Relaxed structures from a DFT study of N on O's site in amorphous In-Ga-Zn oxide (In:Ga:Zn = 2:1:3)

They can include metastable forms and reference structures, such as a clean host or a free molecule. Learned potentials proposed many of the starting structures, and made any amorphous part.

A periodic cell (Ga12In24NO89Zn36, charge +1), relaxed in r2SCAN:
162
Lattice="12.5601 0 0 0 12.5601 0 0 0 12.5601" pbc="T T T"
O 3.077 0.695 0.049
O 3.872 9.867 0.031
O 0.017 1.413 0.174
Zn 2.856 8.272 0.244
O 0.901 11.082 0.191
O 5.602 2.314 0.415
In 8.649 2.712 0.361
In 9.227 9.764 0.398
O 8.915 4.957 0.532
Zn 10.835 5.147 0.456
Ga 6.095 0.552 0.64
In 3.533 2.646 1.01
In 2.979 11.385 1.03
O 10.268 11.697 1.033
O 7.823 0.825 1.058
Zn 12.356 7.899 1.133
O 7.152 9.986 1.131
O 10.308 1.795 1.335
O 1.427 3.301 1.446
O 3.737 4.944 1.524
O 6.719 6.553 1.452
O 11.982 6.055 1.623
Zn 12.165 11.249 1.69
In 1.634 5.471 1.779
O 1.768 7.684 1.786
O 5.24 11.958 1.764
Ga 9.158 0.275 2.188
In 12.404 2.096 2.243
Ga 7.838 5.244 2.208
Zn 7.418 8.221 2.178
O 9.33 8.795 2.242
O 7.949 3.379 2.353
Zn 5.045 6.027 2.435
O 12.266 9.424 2.416
Ga 6.441 10.883 2.78
O 4.354 2.187 2.942
O 12.35 0.112 2.959
N 2.727 11.577 3.094
O 9.059 6.13 3.232
O 3.267 10.105 3.249
Zn 6.161 3.073 3.275
Zn 10.997 5.718 3.297
O 8.064 11.646 3.304
Zn 4.24 0.264 3.399
O 11.43 3.728 3.383
Ga 10.731 8.934 3.396
In 1.465 9.064 3.603
Zn 9.508 3.085 3.69
O 6.25 5.01 3.707
O 6.479 9.21 3.66
O 9.509 1.123 3.833
Zn 2.99 3.201 3.949
O 1.81 4.851 3.877
O 4.279 6.992 4.008
O 1.36 2.032 4.106
O 11.327 7.412 4.207
Zn 4.624 8.937 4.239
Zn 10.873 12.386 4.238
O 5.577 11.876 4.391
O 10.499 10.442 4.453
In 1.3 12.431 4.632
Zn 8.596 10.202 4.658
Zn 2.6 6.3 4.802
O 6.989 2.413 4.891
In 0.307 3.651 5.037
O 0.884 10.43 5.008
In 7.348 0.332 5.09
In 8.523 6.366 5.199
O 9.267 4.286 5.295
O 1.728 7.887 5.388
O 4.109 3.586 5.529
In 5.219 5.569 5.5
O 8.711 8.475 5.654
Zn 12.388 7.453 5.803
O 11.904 12.454 5.873
O 2.899 0.172 6.038
Zn 11.835 10.494 6.037
O 12.394 5.526 6.151
O 4.685 9.39 6.154
O 7.577 10.998 6.154
Zn 4.758 11.738 6.22
Zn 8.34 2.84 6.258
O 6.742 6.749 6.317
Zn 5.653 2.732 6.358
O 11.518 2.777 6.418
Zn 3.035 2.132 6.544
In 6.756 8.961 6.464
O 8.772 0.959 6.588
O 5.818 0.896 6.726
Zn 10.649 1.077 6.68
O 3.469 6.204 6.742
O 1.523 3.375 6.871
In 10.6 4.561 7.033
O 11.606 8.814 6.974
O 9.397 6.276 7.197
In 3.043 8.39 7.191
Zn 9.798 8.21 7.31
O 5.905 4.432 7.517
In 1.357 5.339 7.668
Zn 8.273 11.885 7.738
O 8.733 3.62 8.022
O 1.953 10.03 8.098
In 2.507 12.122 8.135
Zn 4.258 4.993 8.225
In 0.241 2.378 8.304
In 7.718 5.491 8.312
O 4.664 11.596 8.278
O 0.521 0.249 8.415
O 3.195 1.591 8.361
Zn 0.323 8.977 8.428
O 7.207 9.497 8.426
O 10.135 11.402 8.369
O 1.372 7.283 8.478
Zn 5.632 0.792 8.628
O 12.002 4.415 8.711
O 10.774 1.58 8.769
O 4.051 8.605 9.06
Zn 5.443 10.064 9.06
O 7.579 0.446 9.191
Ga 11.459 12.454 9.173
O 2.715 4.833 9.261
O 9.515 8.45 9.251
In 8.858 2.127 9.525
O 6.828 6.797 9.704
Ga 10.1 10.139 9.678
Zn 3.087 2.822 9.816
O 11.927 9.878 9.834
Ga 7.705 8.54 10.023
Zn 2.769 9.781 10.03
O 9.257 5.5 10.069
O 5.068 1.918 10.152
Ga 11.039 5.013 10.178
O 1.122 2.232 10.259
O 2.709 11.767 10.331
Zn 5.032 7.509 10.353
In 1.535 6.719 10.546
O 11.897 6.597 10.586
O 6.093 9.164 10.775
Zn 10.347 7.596 10.939
Zn 4.264 0.269 10.962
O 7.742 3.179 11.049
O 8.892 10.554 11.012
Zn 7.913 12.246 10.97
O 11.739 12.177 10.98
O 1.525 8.777 11.233
Ga 5.897 3.095 11.287
In 1.219 0.339 11.356
O 9.358 1.105 11.367
O 5.752 4.916 11.488
O 3.561 6.997 11.463
Ga 0.06 9.899 11.546
O 11.315 3.908 11.648
In 7.688 5.832 11.571
O 6.016 12.102 11.632
O 3.176 3.428 11.678
O 8.551 7.859 11.703
In 0.849 3.461 11.914
Zn 3.874 5.218 12.087
O 1.374 5.479 12.201
Ga 10.858 0.644 12.364
O 11.254 8.915 12.377
Zn 5.772 10.154 12.364

A periodic cell (Ga12In24NO89Zn36, charge +1), relaxed in HSE06:
162
Lattice="12.5601 0 0 0 12.5601 0 0 0 12.5601" pbc="T T T"
O 3.069 0.688 0.057
O 3.889 9.863 0.109
O 0.022 1.414 0.176
Zn 2.864 8.27 0.248
O 0.903 11.087 0.185
O 5.589 2.302 0.415
In 8.653 2.72 0.363
Zn 10.844 5.138 0.445
In 9.237 9.784 0.404
O 8.917 4.965 0.517
Ga 6.109 0.553 0.64
In 3.531 2.645 1.009
In 2.967 11.393 1.034
O 10.271 11.719 1.043
O 7.832 0.844 1.055
Zn 12.358 7.895 1.14
O 7.173 10.007 1.127
O 10.316 1.826 1.31
O 1.426 3.297 1.444
O 3.728 4.948 1.524
O 6.722 6.561 1.493
O 11.986 6.048 1.616
Zn 12.172 11.258 1.688
In 1.634 5.465 1.775
O 1.767 7.676 1.794
O 5.265 11.973 1.776
Ga 9.16 0.297 2.188
In 12.405 2.103 2.243
Ga 7.857 5.259 2.192
Zn 7.42 8.242 2.172
O 9.343 8.794 2.225
O 7.955 3.4 2.342
Zn 5.046 6.018 2.448
O 12.27 9.428 2.409
Ga 6.458 10.899 2.781
O 12.378 0.128 2.948
O 4.34 2.191 2.932
N 2.744 11.546 3.094
O 9.069 6.113 3.249
Zn 6.171 3.075 3.272
Zn 11.014 5.726 3.296
O 3.236 10.119 3.298
O 8.058 11.684 3.324
Zn 4.25 0.261 3.387
O 11.453 3.728 3.39
Ga 10.736 8.941 3.386
In 1.453 9.055 3.602
O 6.48 9.233 3.649
Zn 9.524 3.094 3.681
O 6.23 4.995 3.726
O 9.569 1.138 3.801
Zn 2.986 3.212 3.949
O 1.797 4.86 3.874
O 4.279 6.992 4.014
O 1.364 2.036 4.133
O 11.352 7.427 4.189
Zn 4.631 8.945 4.239
Zn 10.9 12.381 4.225
O 10.488 10.44 4.439
O 5.565 11.874 4.408
In 1.313 12.421 4.616
Zn 8.594 10.214 4.676
Zn 2.598 6.306 4.802
O 6.992 2.388 4.88
In 0.31 3.646 5.049
O 0.86 10.435 4.968
In 7.316 0.317 5.112
In 8.518 6.356 5.2
O 9.267 4.283 5.299
O 1.728 7.898 5.387
O 4.084 3.586 5.547
In 5.216 5.581 5.493
O 8.705 8.464 5.652
Zn 12.391 7.448 5.798
O 11.912 12.449 5.865
Zn 11.833 10.488 6.019
O 2.874 0.159 6.051
Zn 8.353 2.822 6.244
O 12.395 5.521 6.164
O 4.696 9.349 6.163
O 7.573 10.989 6.172
Zn 4.737 11.766 6.233
Zn 5.648 2.739 6.326
O 6.744 6.745 6.288
O 11.513 2.789 6.423
O 8.789 0.94 6.546
In 6.759 8.945 6.459
Zn 3.001 2.125 6.556
O 5.818 0.909 6.733
Zn 10.668 1.079 6.675
O 3.468 6.216 6.732
O 1.499 3.373 6.897
In 10.592 4.558 7.029
O 11.604 8.809 6.972
O 9.384 6.26 7.194
In 3.047 8.386 7.189
Zn 9.795 8.198 7.31
O 5.913 4.439 7.492
In 1.332 5.329 7.695
Zn 8.298 11.914 7.728
O 8.723 3.603 8.018
O 1.946 10.025 8.083
In 2.495 12.128 8.145
Zn 4.245 4.988 8.174
In 0.223 2.385 8.319
In 7.712 5.469 8.295
O 4.651 11.593 8.286
O 0.514 0.265 8.416
O 3.205 1.577 8.367
Zn 0.315 8.968 8.429
O 7.187 9.44 8.418
O 10.138 11.41 8.392
O 1.366 7.264 8.505
Zn 5.622 0.794 8.631
O 11.986 4.419 8.707
O 10.768 1.584 8.769
Zn 5.442 10.046 9.036
O 4.035 8.607 9.058
O 7.586 0.46 9.187
O 2.722 4.811 9.238
Ga 11.459 12.467 9.183
O 9.51 8.463 9.252
In 8.858 2.133 9.531
O 6.822 6.764 9.689
Ga 10.098 10.145 9.691
Zn 3.079 2.825 9.813
O 11.922 9.872 9.845
O 9.25 5.463 10.05
Ga 7.692 8.5 10.011
Zn 2.739 9.781 10.001
O 5.065 1.921 10.162
Ga 11.036 5.015 10.177
O 1.116 2.233 10.265
O 2.693 11.768 10.336
Zn 5.021 7.519 10.353
O 11.884 6.592 10.607
In 1.52 6.728 10.568
O 6.096 9.154 10.772
Zn 10.35 7.622 10.94
Zn 4.257 0.274 10.975
O 8.915 10.569 11.035
O 11.748 12.189 10.981
Zn 7.921 12.253 10.963
O 7.742 3.161 11.062
O 1.523 8.781 11.239
Ga 5.897 3.089 11.298
In 1.217 0.344 11.362
O 9.368 1.111 11.358
O 5.773 4.907 11.508
In 7.706 5.809 11.538
O 3.55 6.988 11.459
O 11.335 3.912 11.637
Ga 0.059 9.903 11.55
O 6.019 12.106 11.636
O 3.172 3.423 11.688
O 8.54 7.836 11.682
In 0.857 3.458 11.917
Zn 3.886 5.213 12.09
O 1.371 5.471 12.199
Ga 10.861 0.659 12.363
O 11.254 8.924 12.38
Zn 5.78 10.155 12.36

A periodic cell (Ga12In24NO89Zn36, net moment 1 μB), relaxed in r2SCAN:
162
Lattice="12.5601 0 0 0 12.5601 0 0 0 12.5601" pbc="T T T"
O 3.122 0.602 0.077
O 12.554 1.395 0.194
Zn 2.891 8.263 0.347
O 0.904 11.043 0.26
O 5.595 2.27 0.418
In 8.63 2.68 0.352
Zn 10.784 5.125 0.434
In 9.198 9.752 0.405
O 8.867 4.932 0.513
Ga 6.078 0.506 0.638
O 7.808 0.781 1.049
In 3.513 2.581 1.008
O 10.254 11.667 1.039
Zn 12.326 7.87 1.085
O 7.103 9.923 1.142
In 3.076 11.237 1.229
O 10.275 1.77 1.342
O 1.405 3.274 1.431
O 6.69 6.535 1.43
O 3.703 4.912 1.492
O 11.935 6.024 1.594
O 1.69 7.582 1.714
In 1.603 5.428 1.758
Zn 12.176 11.236 1.759
O 5.236 11.907 1.777
Ga 9.149 0.251 2.184
Ga 7.794 5.216 2.206
Zn 7.421 8.174 2.205
O 9.319 8.786 2.248
In 12.377 2.101 2.257
O 7.952 3.346 2.342
Zn 5.022 5.954 2.407
O 12.268 9.365 2.411
O 3.434 9.588 2.718
Ga 6.424 10.832 2.806
O 4.381 2.298 2.945
N 2.537 12.32 2.925
O 12.193 0.148 2.977
O 9.02 6.123 3.198
Zn 6.178 3.068 3.264
Zn 10.954 5.698 3.26
O 8.058 11.596 3.291
Zn 4.271 0.371 3.422
O 11.384 3.726 3.383
Ga 10.738 8.899 3.391
In 1.585 9.067 3.489
Zn 9.483 3.069 3.694
O 6.284 4.996 3.678
O 6.507 9.17 3.719
O 9.42 1.1 3.853
Zn 2.958 3.23 3.947
O 1.768 4.869 3.873
O 4.288 6.847 4.023
O 1.28 2.131 4.116
Zn 4.579 8.82 4.09
O 11.198 7.355 4.258
Zn 10.796 12.37 4.29
O 5.562 11.906 4.378
O 10.541 10.408 4.458
In 1.246 -0.001 4.618
Zn 8.637 10.201 4.665
Zn 2.58 6.292 4.825
O 0.973 10.507 4.797
O 6.993 2.418 4.896
In 7.376 0.335 5.075
In 0.263 3.704 5.058
In 8.575 6.378 5.186
O 9.276 4.291 5.301
O 1.702 7.907 5.315
O 4.085 3.593 5.542
In 5.234 5.545 5.492
O 8.709 8.479 5.651
Zn 12.392 7.452 5.76
O 11.914 12.427 5.868
O 2.875 0.207 6.025
O 4.646 9.301 6.037
Zn 12.011 10.451 5.962
O 7.592 11.011 6.138
O 12.394 5.538 6.191
Zn 4.719 11.8 6.187
Zn 5.638 2.722 6.34
Zn 8.349 2.839 6.261
O 6.772 6.711 6.298
In 6.716 8.951 6.348
O 11.501 2.776 6.442
O 8.799 0.963 6.596
Zn 3.008 2.14 6.567
O 5.838 0.897 6.721
Zn 10.683 1.05 6.727
O 3.433 6.222 6.765
O 1.505 3.382 6.901
O 11.636 8.825 6.946
In 10.595 4.563 7.064
O 9.414 6.289 7.205
In 3.019 8.43 7.179
Zn 9.819 8.238 7.284
O 5.9 4.419 7.497
In 1.371 5.349 7.703
Zn 8.274 11.898 7.726
O 1.849 10.061 7.819
O 8.724 3.62 8.026
In 2.471 12.068 8.126
Zn 4.253 4.969 8.207
O 4.643 11.573 8.208
In 0.241 2.375 8.332
In 7.702 5.502 8.273
O 7.142 9.407 8.345
O 0.492 0.244 8.377
O 3.2 1.548 8.364
Zn 0.347 9.011 8.436
O 10.116 11.425 8.416
O 1.34 7.279 8.531
Zn 5.59 0.773 8.617
O 11.992 4.412 8.744
O 10.777 1.574 8.805
Zn 5.417 10.04 8.983
O 3.945 8.676 9.112
O 7.557 0.433 9.185
O 9.485 8.457 9.228
Ga 11.474 12.447 9.215
O 2.739 4.785 9.265
In 8.844 2.109 9.521
O 6.772 6.767 9.682
Ga 10.087 10.133 9.691
Zn 3.076 2.776 9.818
O 11.908 9.845 9.844
Ga 7.666 8.503 9.962
O 9.218 5.492 10.063
O 5.059 1.877 10.158
Ga 10.998 4.996 10.195
O 1.117 2.159 10.281
Zn 4.984 7.511 10.324
O 2.685 11.753 10.3
Zn 2.961 9.795 10.437
In 1.48 6.761 10.593
O 11.841 6.568 10.675
O 6.078 9.161 10.723
Zn 10.298 7.597 10.935
Zn 4.245 0.242 10.988
O 7.719 3.133 11.045
O 8.879 10.548 11.024
O 11.768 12.124 11.016
Zn 7.905 12.237 10.962
Ga 5.871 3.063 11.293
O 1.471 8.769 11.313
O 9.366 1.074 11.361
In 1.266 0.28 11.481
O 5.72 4.882 11.485
O 3.551 7.008 11.494
O 11.272 3.863 11.646
In 7.638 5.824 11.566
Ga 0.019 9.926 11.574
O 6.015 12.066 11.627
O 3.175 3.368 11.678
O 8.496 7.846 11.671
In 0.816 3.417 11.898
Zn 3.815 5.187 12.052
O 1.379 5.417 12.16
Zn 5.78 10.124 12.33
Ga 10.85 0.604 12.383
O 11.201 8.917 12.371
O 3.819 9.904 12.364

A periodic cell (Ga12In24NO89Zn36, net moment 1 μB), relaxed in HSE06:
162
Lattice="12.5601 0 0 0 12.5601 0 0 0 12.5601" pbc="T T T"
O 3.114 0.598 0.09
O 12.557 1.396 0.199
O 0.904 11.049 0.257
O 5.581 2.256 0.419
In 8.638 2.689 0.355
Zn 10.792 5.129 0.414
Zn 2.895 8.257 0.355
In 9.209 9.781 0.418
O 8.87 4.94 0.5
Ga 6.088 0.504 0.638
O 7.812 0.798 1.048
In 3.509 2.583 1.005
O 10.256 11.687 1.05
Zn 12.328 7.868 1.093
O 7.12 9.946 1.134
In 3.086 11.234 1.238
O 10.28 1.79 1.327
O 1.402 3.271 1.429
O 3.693 4.915 1.488
O 6.691 6.541 1.459
O 11.937 6.018 1.589
O 1.688 7.569 1.716
In 1.603 5.423 1.753
Zn 12.187 11.243 1.762
O 5.247 11.913 1.782
Ga 9.15 0.272 2.182
Ga 7.804 5.229 2.2
Zn 7.417 8.196 2.19
O 9.326 8.789 2.236
In 12.382 2.108 2.26
O 7.96 3.364 2.329
Zn 5.024 5.939 2.41
O 12.271 9.367 2.414
O 3.416 9.576 2.718
Ga 6.434 10.845 2.808
O 4.372 2.311 2.935
N 2.542 12.309 2.927
O 12.212 0.164 2.97
O 9.027 6.106 3.213
Zn 6.19 3.068 3.258
Zn 10.965 5.701 3.256
O 8.054 11.62 3.302
Zn 4.283 0.387 3.408
O 11.403 3.721 3.391
Ga 10.739 8.901 3.387
In 1.579 9.069 3.49
Zn 9.495 3.075 3.685
O 6.278 4.984 3.683
O 6.498 9.187 3.701
O 9.453 1.107 3.834
Zn 2.954 3.243 3.948
O 1.755 4.874 3.869
O 4.284 6.83 4.023
O 1.282 2.134 4.135
Zn 4.579 8.806 4.084
O 11.209 7.362 4.248
Zn 10.814 12.367 4.278
O 10.531 10.405 4.448
O 5.557 11.921 4.388
In 1.25 0.001 4.614
Zn 8.635 10.208 4.68
Zn 2.574 6.295 4.828
O 0.965 10.517 4.772
O 7.002 2.395 4.883
In 7.367 0.323 5.083
In 0.267 3.699 5.07
In 8.572 6.368 5.187
O 9.28 4.288 5.307
O 1.699 7.917 5.306
In 5.236 5.552 5.477
O 4.07 3.599 5.556
O 8.702 8.468 5.647
Zn 12.395 7.444 5.756
Zn 12.013 10.446 5.946
O 11.92 12.426 5.859
O 2.852 0.209 6.037
O 4.656 9.232 6.039
O 7.588 11.004 6.149
O 12.403 5.531 6.203
Zn 4.708 11.869 6.195
Zn 5.642 2.734 6.308
Zn 8.367 2.82 6.25
O 6.774 6.704 6.264
In 6.716 8.932 6.341
O 11.499 2.789 6.449
O 8.82 0.944 6.559
Zn 2.982 2.14 6.59
O 5.852 0.92 6.733
Zn 10.706 1.054 6.729
O 3.415 6.233 6.761
O 1.484 3.377 6.928
O 11.636 8.821 6.944
In 10.592 4.563 7.059
O 9.403 6.276 7.203
In 3.025 8.433 7.179
Zn 9.818 8.23 7.283
O 5.913 4.428 7.466
In 1.36 5.342 7.727
Zn 8.294 11.924 7.718
O 1.851 10.055 7.815
O 8.719 3.602 8.023
In 2.463 12.066 8.137
Zn 4.248 4.969 8.154
O 4.636 11.571 8.204
In 7.7 5.478 8.261
O 7.12 9.353 8.331
O 0.489 0.26 8.377
O 3.225 1.525 8.374
In 0.222 2.385 8.351
Zn 0.346 9.007 8.436
O 10.121 11.435 8.438
Zn 5.574 0.78 8.622
O 1.318 7.253 8.572
O 11.975 4.42 8.743
O 10.773 1.578 8.81
Zn 5.412 10.022 8.954
O 3.928 8.682 9.115
O 7.566 0.448 9.182
O 2.757 4.752 9.236
O 9.478 8.473 9.228
Ga 11.479 12.458 9.225
In 8.845 2.114 9.529
O 6.765 6.734 9.664
Ga 10.083 10.14 9.704
Zn 3.072 2.779 9.813
Ga 7.652 8.462 9.945
O 11.901 9.837 9.857
O 9.205 5.452 10.044
O 5.059 1.88 10.173
Ga 10.988 4.995 10.195
O 1.112 2.16 10.287
Zn 4.971 7.52 10.325
O 2.674 11.758 10.308
Zn 2.953 9.799 10.455
In 1.45 6.773 10.625
O 11.811 6.557 10.72
O 6.082 9.15 10.713
Zn 10.294 7.628 10.941
Zn 4.237 0.252 11.005
O 11.78 12.133 11.018
Zn 7.915 12.245 10.955
O 7.72 3.112 11.06
O 8.904 10.564 11.05
Ga 5.875 3.057 11.307
O 1.46 8.771 11.329
O 9.378 1.08 11.357
In 1.267 0.283 11.495
O 5.74 4.873 11.505
In 7.654 5.803 11.539
O 3.536 7.002 11.49
O 11.287 3.862 11.635
O 8.479 7.822 11.646
Ga 0.013 9.933 11.581
O 6.02 12.071 11.63
O 3.168 3.362 11.687
In 0.819 3.413 11.901
Zn 3.822 5.183 12.051
O 1.373 5.407 12.156
Zn 5.793 10.127 12.313
Ga 10.854 0.617 12.384
O 11.196 8.93 12.38
O 3.823 9.906 12.381

A periodic cell (Ga12In24NO89Zn36, charge -1), relaxed in r2SCAN:
162
Lattice="12.5601 0 0 0 12.5601 0 0 0 12.5601" pbc="T T T"
O 0.054 1.353 0.185
Zn 11.01 5.277 0.209
O 0.876 11.017 0.183
In 8.717 2.721 0.343
O 5.476 2.153 0.446
O 9.02 5.013 0.396
Zn 2.927 8.21 0.388
In 9.207 9.755 0.387
Ga 6.142 0.468 0.601
O 10.247 11.685 1
O 7.822 0.873 1.115
In 3.321 2.108 1.142
Zn 12.314 7.875 1.101
O 7.136 9.912 1.118
O 10.324 1.779 1.33
In 3.09 11.292 1.293
O 1.395 3.299 1.495
O 6.762 6.535 1.549
O 3.727 5.233 1.634
O 11.988 6.026 1.607
O 1.678 7.615 1.738
Zn 12.183 11.285 1.675
O 5.294 11.864 1.73
In 1.625 5.446 1.808
Ga 8.085 5.334 2.025
Ga 9.182 0.253 2.177
Zn 7.45 8.216 2.243
O 9.343 8.808 2.246
In 12.402 2.115 2.275
O 7.998 3.496 2.309
O 12.264 9.439 2.331
N 2.654 0.357 2.551
Zn 5.143 6.022 2.608
O 3.4 9.662 2.756
Ga 6.448 10.839 2.799
O 12.235 0.151 2.943
O 4.501 2.49 2.995
O 9.141 6.164 3.234
Zn 6.256 3.28 3.285
Zn 11.044 5.713 3.284
O 8.098 11.577 3.282
Zn 4.367 0.478 3.409
O 11.394 3.73 3.417
Ga 10.784 8.934 3.367
In 1.542 9.036 3.449
Zn 9.505 3.067 3.703
O 6.471 9.187 3.703
O 9.482 1.09 3.837
Zn 2.982 3.285 3.92
O 1.749 4.905 3.929
O 6.414 5.154 4.042
O 11.482 7.424 4.107
Zn 4.547 8.897 4.114
O 1.297 2.196 4.19
O 4.291 6.92 4.174
In 1.46 0.053 4.343
O 5.586 11.929 4.345
Zn 10.886 12.346 4.293
O 10.585 10.396 4.484
O 1.046 10.612 4.645
Zn 8.687 10.169 4.67
Zn 2.545 6.343 4.835
O 7.006 2.397 4.85
In 7.416 0.32 5.032
In 0.257 3.724 5.101
In 8.28 6.219 5.118
O 9.22 4.246 5.294
O 1.705 7.972 5.343
O 4.015 3.612 5.615
O 8.643 8.389 5.551
In 5.119 5.582 5.685
Zn 12.387 7.469 5.781
O 11.98 12.449 5.868
O 2.904 0.205 5.975
Zn 12.208 10.503 5.973
O 4.653 9.395 6.064
O 7.614 10.987 6.119
Zn 5.583 2.684 6.223
O 12.367 5.564 6.214
Zn 4.737 11.788 6.164
Zn 8.307 2.8 6.272
In 6.722 8.968 6.37
O 11.467 2.797 6.455
O 6.675 6.76 6.487
O 8.814 0.935 6.562
Zn 2.95 2.135 6.581
O 5.867 0.888 6.691
Zn 10.701 1.037 6.673
O 3.332 6.243 6.869
O 11.61 8.859 6.912
O 1.472 3.39 6.965
In 10.538 4.577 7.035
O 9.328 6.262 7.119
In 3.012 8.476 7.149
Zn 9.796 8.181 7.17
O 5.827 4.393 7.551
O 1.72 10.064 7.63
In 1.352 5.355 7.737
Zn 8.254 11.912 7.71
O 8.653 3.605 8.014
In 2.433 12.041 8.051
In 7.635 5.512 8.235
O 4.636 11.578 8.196
O 0.47 0.248 8.413
O 3.213 1.518 8.373
In 0.192 2.383 8.353
Zn 4.217 4.882 8.351
Zn 0.317 8.976 8.429
O 7.122 9.439 8.373
O 10.084 11.408 8.407
Zn 5.532 0.826 8.569
O 11.939 4.431 8.73
O 1.198 7.227 8.65
O 10.728 1.588 8.796
Zn 5.369 10.036 8.996
O 3.872 8.672 9.11
O 7.533 0.455 9.159
O 9.469 8.4 9.172
Ga 11.415 12.458 9.187
O 2.681 4.755 9.359
In 8.794 2.132 9.533
Ga 10.075 10.077 9.638
O 6.715 6.746 9.682
O 11.894 9.807 9.847
Zn 3.077 2.708 9.92
O 9.169 5.43 9.979
Ga 7.623 8.492 9.964
O 5.048 1.883 10.157
Ga 10.922 4.877 10.186
O 2.643 11.63 10.17
O 1.125 2.156 10.268
Zn 4.929 7.483 10.332
Zn 2.944 9.739 10.529
In 1.508 6.666 10.651
O 6.012 9.138 10.721
Zn 4.287 0.116 10.851
Zn 10.231 7.562 10.898
Zn 7.93 12.199 10.893
O 11.692 6.387 10.98
O 8.867 10.494 10.979
O 11.72 12.146 10.976
O 7.676 3.147 11.106
O 1.444 8.677 11.348
In 1.246 0.199 11.364
O 9.342 1.075 11.36
Ga 5.804 3.011 11.396
O 5.69 4.842 11.544
In 7.623 5.741 11.475
O 3.549 6.93 11.528
O 11.248 3.722 11.615
O 8.432 7.802 11.628
Ga 0.003 9.842 11.574
O 6.068 12.023 11.588
In 0.841 3.348 11.947
O 3.157 3.259 11.866
Zn 3.832 5.096 12.247
O 1.361 5.356 12.207
O 11.154 8.871 12.348
Zn 5.762 10.102 12.347
O 3.131 0.42 12.375
Ga 10.873 0.637 12.351
O 3.798 9.879 12.42

A periodic cell (Ga12In24NO89Zn36, charge -1), relaxed in HSE06:
162
Lattice="12.5601 0 0 0 12.5601 0 0 0 12.5601" pbc="T T T"
O 0.057 1.356 0.192
Zn 11.014 5.285 0.197
O 0.867 11.014 0.174
In 8.718 2.727 0.338
O 5.46 2.13 0.439
O 9.011 5.008 0.383
Zn 2.927 8.203 0.391
In 9.233 9.813 0.417
Ga 6.149 0.462 0.597
O 10.255 11.712 1.018
O 7.829 0.878 1.096
In 3.309 2.091 1.143
Zn 12.32 7.876 1.117
O 7.159 9.939 1.11
O 10.326 1.803 1.315
In 3.118 11.29 1.305
O 1.393 3.297 1.498
O 3.712 5.265 1.631
O 11.991 6.024 1.606
O 6.763 6.546 1.575
Zn 12.199 11.295 1.68
O 5.309 11.871 1.738
In 1.622 5.445 1.804
O 1.68 7.615 1.752
Ga 8.083 5.34 2.011
Ga 9.181 0.283 2.177
Zn 7.454 8.236 2.222
O 9.354 8.814 2.235
In 12.402 2.124 2.276
O 8 3.504 2.294
O 12.268 9.443 2.341
N 2.666 0.349 2.546
Zn 5.141 6.025 2.61
O 3.39 9.667 2.77
Ga 6.461 10.853 2.802
O 12.255 0.17 2.94
O 4.493 2.503 2.981
O 9.137 6.145 3.235
Zn 6.265 3.275 3.285
Zn 11.047 5.718 3.278
O 8.091 11.61 3.296
Zn 4.383 0.5 3.401
O 11.415 3.728 3.423
Ga 10.784 8.939 3.366
In 1.542 9.047 3.452
Zn 9.519 3.08 3.687
O 6.471 9.204 3.683
O 9.512 1.107 3.818
Zn 2.98 3.296 3.922
O 1.738 4.912 3.925
O 6.401 5.138 4.04
O 11.466 7.43 4.111
Zn 4.556 8.892 4.115
O 1.308 2.195 4.211
O 4.294 6.913 4.181
In 1.477 0.055 4.329
Zn 10.9 12.355 4.283
O 5.579 11.939 4.356
O 10.571 10.4 4.469
O 1.037 10.626 4.63
Zn 8.681 10.179 4.687
O 7.005 2.378 4.845
Zn 2.545 6.344 4.838
In 7.395 0.311 5.046
In 0.263 3.719 5.108
In 8.291 6.212 5.114
O 9.225 4.249 5.291
O 1.71 7.982 5.333
O 4.003 3.614 5.625
O 8.637 8.384 5.555
In 5.125 5.586 5.67
Zn 12.395 7.463 5.769
O 11.961 12.443 5.871
O 2.886 0.2 5.984
Zn 12.188 10.505 5.952
O 4.67 9.341 6.072
O 7.603 10.98 6.133
Zn 5.59 2.705 6.215
Zn 8.329 2.783 6.249
O 12.373 5.558 6.22
Zn 4.726 11.842 6.178
In 6.729 8.948 6.369
O 8.825 0.916 6.527
O 11.466 2.811 6.455
O 6.691 6.74 6.459
Zn 2.926 2.133 6.591
O 5.867 0.91 6.701
Zn 10.713 1.05 6.683
O 3.325 6.25 6.867
O 11.616 8.853 6.907
O 1.453 3.393 6.985
In 10.537 4.575 7.032
O 9.327 6.249 7.119
In 3.025 8.481 7.144
Zn 9.8 8.171 7.178
O 5.826 4.397 7.524
O 1.743 10.052 7.653
Zn 8.281 11.929 7.702
In 1.327 5.349 7.758
O 8.641 3.583 7.998
In 2.425 12.044 8.065
In 7.632 5.486 8.21
O 4.632 11.578 8.205
Zn 4.193 4.892 8.29
O 0.462 0.262 8.404
O 3.201 1.508 8.377
In 0.186 2.389 8.37
Zn 0.318 8.972 8.429
O 7.105 9.384 8.364
O 10.087 11.412 8.437
Zn 5.543 0.821 8.578
O 11.922 4.43 8.729
O 1.169 7.199 8.686
O 10.724 1.593 8.793
Zn 5.366 10.015 8.972
O 3.861 8.669 9.113
O 7.55 0.464 9.158
O 9.467 8.415 9.181
Ga 11.418 12.471 9.194
O 2.683 4.74 9.341
In 8.795 2.141 9.533
O 6.702 6.704 9.653
Ga 10.075 10.082 9.661
Zn 3.064 2.712 9.919
Ga 7.609 8.438 9.944
O 11.893 9.804 9.86
O 9.15 5.366 9.954
O 5.038 1.882 10.16
Ga 10.913 4.875 10.187
O 2.629 11.633 10.177
O 1.116 2.153 10.28
Zn 4.923 7.483 10.331
Zn 2.936 9.742 10.539
In 1.518 6.664 10.666
O 6.019 9.12 10.712
Zn 4.277 0.124 10.861
Zn 10.223 7.59 10.924
Zn 7.944 12.21 10.894
O 11.649 6.383 10.998
O 8.899 10.513 11.018
O 11.728 12.168 10.976
O 7.67 3.118 11.111
In 1.243 0.197 11.38
O 9.357 1.091 11.353
Ga 5.802 2.997 11.403
In 7.634 5.709 11.439
O 1.441 8.667 11.361
O 3.543 6.918 11.525
O 11.265 3.725 11.608
O 5.711 4.824 11.564
O 8.404 7.755 11.594
Ga 0.005 9.833 11.579
O 6.072 12.025 11.586
O 3.147 3.253 11.882
In 0.843 3.345 11.953
O 1.339 5.353 12.203
Ga 10.879 0.658 12.349
Zn 3.848 5.088 12.257
Zn 5.782 10.1 12.328
O 3.12 0.41 12.383
O 11.149 8.882 12.361
O 3.808 9.877 12.438
